Computed properties of Rb2NaCrI6 (P-3m1)

This crystal was built from Rb2LiCrI6 (P-3m1; itself a constructed crystal) by replacing Li by Na.

How was it computed?
VASP relaxed the cell in HSE06, with PBE PAW potentials (Na_pv, Cr_pv, Rb_sv, I_GW), a 520 eV cutoff, Gaussian smearing of 0.02 eV, 25% exact exchange screened at 0.2 1/Å, and energies, forces and stresses corrected to twice the k-points along each axis by r2SCAN's change. A copy was also relaxed with r2SCAN (VASP).

Computing times, on virtual CPUs of a shared Intel Xeon server
Method | k-points | One run
HSE06 (VASP) | 2×2×2 | not given
r2SCAN (VASP) | 4×4×4 | not given
r2SCAN0 (VASP) | 2×2×2 | not given
PBEsol+DMFT (w2dynamics) | 4×6×6 | 12 min on 8 CPUs
One run is the wall time to compute the 10-atom cell from scratch, at fixed geometry with those k-points, plus any analysis of its bands, orbitals and charges, which differs between methods. Semilocal runs correct the energies, forces and stresses of HSE06 (VASP) for a coarse k-mesh, and a single run's time leaves them out. DMFT's k-points and times are for primitive cells, which can have fewer atoms, and one run covers its bands and all the iterations of its loop.

Spin-orbit coupling is left out of the properties listed below, though the crystal holds I. The formation energy's elemental references include the I2 molecule. The HSE06 k-mesh is coarse, which can put its gap about 0.1 eV off. The spins were started parallel, and another order may lie lower.

Where are the atoms?
The crystal is trigonal (P-3m1). Its primitive cell in fractional coordinates:
a, b, c = 8.172, 8.172, 7.691 Å; α, β, γ = 90°, 90°, 120°
Na 0 0 0
Cr 0 0 0.5
Rb 0.3333 0.6667 0.3354
Rb 0.6667 0.3333 0.6646
I 0.1588 0.8412 0.7091
I 0.8412 0.1588 0.2909
I 0.1588 0.3176 0.7091
I 0.8412 0.6824 0.2909
I 0.6824 0.8412 0.7091
I 0.3176 0.1588 0.2909

What does the calculation predict?
Method | Band gap (eV) | Formation energy (eV/atom) | Spin moment per atom (μB) | Volume per atom (Å³)
HSE06 | 2.02 | −1.270 | 0.30 | 44.48
r2SCAN | 1.28 | −1.371 | 0.30 | 42.77

In HSE06 the valence edge is mainly I p; the conduction edge is mainly Cr d and I p. r2SCAN0 typically makes a semiconductor's gap 0.7 eV too wide. The hybrid r2SCAN0 in the program VASP disagrees on the band gap, giving 2.80 eV. Dynamical mean-field theory (PBEsol+DMFT in w2dynamics; U = 5.7 eV and J = 0.7 eV on Cr d; a static U of 3 eV on I p) describes the paramagnet at 600 K. Such results depend on U and J, and a gap is typically 0.6 eV off. The paramagnet is an insulator, whose states are 46% Cr d just below the gap and 45% just above. It has a gap of about 1.3 eV and unscreened d moments of up to 3.4 μB.

What is known of its stability?
At 0 K, the machine-learned potential SevenNet-l3i5 finds a vibration that is very soft or unstable.